Relaxed surfaces of Zr5Se8 (Cm)

Miller indices refer to the conventional cell with roughly a = 26.4 Å, b = 3.8 Å, c = 6.5 Å, beta = 93.4°. A slab's termination, or an adsorbate's site, needn't be the most stable one. Unless it was free, the lattice is the bulk crystal's, which may come from another functional.

A (100) slab with H added as an adsorbate (HSe16Zr10), relaxed in RPBE with the first 14 atoms held:
27
Lattice="3.7352 6.4608 0 -3.7352 6.4608 0 0 0 24.7225" pbc="T T F"
Se 0 4.542 6.199
Se -1.868 7.747 6.237
Se 1.868 7.747 6.237
Se 0 11.003 6.199
Zr -1.868 3.46 7.797
Zr 1.868 3.46 7.797
Zr 0 0.225 7.87
Zr 0 6.686 7.87
Se 0 2.433 9.578
Se -1.868 5.546 9.557
Se 1.868 5.546 9.557
Se 0 8.894 9.578
Zr -1.868 7.711 11.25
Zr 1.868 7.711 11.25
Se -0.015 6.346 12.646
Se 0.015 12.806 12.646
Se -1.868 3.416 12.681
Se 1.868 3.348 12.845
Zr -0.115 2.1 14.359
Zr 0.115 8.561 14.359
Zr -1.868 5.389 14.519
Zr 1.868 5.584 14.475
Se -1.868 9.684 15.95
Se 0.011 0.037 16.141
Se -0.011 6.498 16.141
Se 1.868 9.681 16.099
H -1.868 9.576 17.435

A (100) slab with H added as an adsorbate (HSe16Zr10), relaxed in RPBE with the first 14 atoms held:
27
Lattice="3.7352 6.4608 0 -3.7352 6.4608 0 0 0 24.7225" pbc="T T F"
Se 0 4.542 6.199
Se -1.868 7.747 6.237
Se 1.868 7.747 6.237
Se 0 11.003 6.199
Zr -1.868 3.46 7.797
Zr 1.868 3.46 7.797
Zr 0 0.225 7.87
Zr 0 6.686 7.87
Se 0 2.433 9.578
Se -1.868 5.546 9.557
Se 1.868 5.546 9.557
Se 0 8.894 9.578
Zr -1.868 7.711 11.25
Zr 1.868 7.711 11.25
Se -1.861 3.398 12.716
Se -0.011 6.377 12.675
Se 0.01 12.849 12.672
Se 1.88 3.373 12.775
Zr -0.014 2.162 14.378
Zr 0.039 8.594 14.395
Zr -1.888 5.412 14.548
Zr 1.867 5.496 14.504
Se -0.008 6.497 16.13
Se 1.864 9.689 16.108
Se -0.003 0.034 16.155
Se -1.721 9.779 16.226
H 0.617 2.581 16.388

A (100) slab with H added as an adsorbate (HSe16Zr10), relaxed in RPBE with the first 14 atoms held:
27
Lattice="3.7352 6.4608 0 -3.7352 6.4608 0 0 0 24.7225" pbc="T T F"
Se 0 4.542 6.199
Se -1.868 7.747 6.237
Se 1.868 7.747 6.237
Se 0 11.003 6.199
Zr -1.868 3.46 7.797
Zr 1.868 3.46 7.797
Zr 0 0.225 7.87
Zr 0 6.686 7.87
Se 0 2.433 9.578
Se -1.868 5.546 9.557
Se 1.868 5.546 9.557
Se 0 8.894 9.578
Zr -1.868 7.711 11.25
Zr 1.868 7.711 11.25
Se -1.868 3.32 12.85
Se 1.868 3.364 12.807
Se 0.013 6.387 12.753
Se -0.013 12.848 12.753
Zr 0.069 2.118 14.549
H -1.868 7.552 14.549
Zr -0.069 8.579 14.549
Zr -1.868 5.466 14.642
Zr 1.868 5.363 14.656
Se 1.868 9.651 16.169
Se 1.868 3.257 16.271
Se 0.035 6.441 16.274
Se 3.7 6.441 16.274

A (100) slab with OH added as an adsorbate (HOSe16Zr10), relaxed in RPBE with the first 14 atoms held:
28
Lattice="3.7352 6.4608 0 -3.7352 6.4608 0 0 0 24.7225" pbc="T T F"
Se 0 0.108 6.196
Se 0 6.568 6.196
Se -1.868 3.262 6.26
Se 1.868 3.262 6.26
Zr -1.868 5.479 7.779
Zr 1.868 5.479 7.779
Zr 0 2.224 7.954
Zr 0 8.685 7.954
Se -1.868 3.457 9.639
Se 1.868 3.457 9.639
Se 0 6.383 9.633
Se 0 12.844 9.633
Zr -1.868 7.711 10.972
Zr 1.868 7.711 10.972
Se 0 8.916 12.634
Se 0 2.226 12.835
Se -2.025 5.686 12.894
Se 2.025 5.686 12.894
Zr 0 6.688 14.315
Zr -1.838 3.479 14.363
Zr 1.838 3.479 14.363
Zr 0 0.215 15.452
Se 0 4.557 15.993
Se -1.586 7.943 16.089
Se 1.586 7.943 16.089
Se 0 10.649 16.096
O 0 0.145 17.457
H 0 0.923 18.037

A (100) slab with OH added as an adsorbate (HOSe16Zr10), relaxed in RPBE with the first 14 atoms held:
28
Lattice="3.7352 6.4608 0 -3.7352 6.4608 0 0 0 24.7225" pbc="T T F"
Se 0 4.542 6.199
Se -1.868 7.747 6.237
Se 1.868 7.747 6.237
Se 0 11.003 6.199
Zr -1.868 3.46 7.797
Zr 1.868 3.46 7.797
Zr 0 0.225 7.87
Zr 0 6.686 7.87
Se 0 2.433 9.578
Se -1.868 5.546 9.557
Se 1.868 5.546 9.557
Se 0 8.894 9.578
Zr -1.868 7.711 11.25
Zr 1.868 7.711 11.25
Se 0.005 6.429 12.747
Se -0.001 12.884 12.712
Se -1.837 3.32 12.796
Se 1.83 3.314 12.808
Zr 0.001 8.727 14.4
Zr -1.94 5.366 14.479
Zr 1.955 5.356 14.491
Se 0.008 6.486 16.06
Se 1.656 9.84 16.332
Se 0.016 12.757 16.308
Se -1.598 9.855 16.368
Zr 0.016 2.239 17.154
O 0.033 2.209 19.095
H -0.553 2.309 19.856

A (100) slab with OH added as an adsorbate (HOSe16Zr10), relaxed in RPBE with the first 14 atoms held:
28
Lattice="3.7352 6.4608 0 -3.7352 6.4608 0 0 0 24.7225" pbc="T T F"
Se 0 4.542 6.199
Se -1.868 7.747 6.237
Se 1.868 7.747 6.237
Se 0 11.003 6.199
Zr -1.868 3.46 7.797
Zr 1.868 3.46 7.797
Zr 0 0.225 7.87
Zr 0 6.686 7.87
Se 0 2.433 9.578
Se -1.868 5.546 9.557
Se 1.868 5.546 9.557
Se 0 8.894 9.578
Zr -1.868 7.711 11.25
Zr 1.868 7.711 11.25
Se 0.028 6.394 12.737
Se -0.027 12.855 12.737
Se 1.869 3.353 12.808
Se -1.867 3.345 12.851
Zr -0.025 2.145 14.573
Zr 0.026 8.605 14.578
Zr -1.866 5.289 14.73
Zr 1.866 5.314 14.72
O -1.866 7.482 14.751
H -1.87 7.544 15.741
Se 1.869 9.579 16.299
Se 1.868 3.312 16.369
Se 0.127 6.332 16.358
Se 3.609 6.331 16.355

A (100) slab with OH added as an adsorbate (HOSe16Zr10), relaxed in RPBE with the first 14 atoms held:
28
Lattice="3.7352 6.4608 0 -3.7352 6.4608 0 0 0 24.7225" pbc="T T F"
Se 0 4.542 6.199
Se -1.868 7.747 6.237
Se 1.868 7.747 6.237
Se 0 11.003 6.199
Zr -1.868 3.46 7.797
Zr 1.868 3.46 7.797
Zr 0 0.225 7.87
Zr 0 6.686 7.87
Se 0 2.433 9.578
Se -1.868 5.546 9.557
Se 1.868 5.546 9.557
Se 0 8.894 9.578
Zr -1.868 7.711 11.25
Zr 1.868 7.711 11.25
Se -1.861 3.384 12.788
Se 1.868 3.389 12.799
Se 0.035 6.48 12.775
Se 3.7 6.479 12.777
Zr -0.066 8.68 14.446
Zr 0.076 2.212 14.454
Zr -1.868 5.573 14.472
Se -1.862 3.324 16.077
Se -3.526 6.675 16.331
Se -0.171 6.666 16.307
Se -1.856 9.528 16.324
Zr 1.872 5.466 17.175
O 1.888 5.446 19.116
H 1.446 5.823 19.887
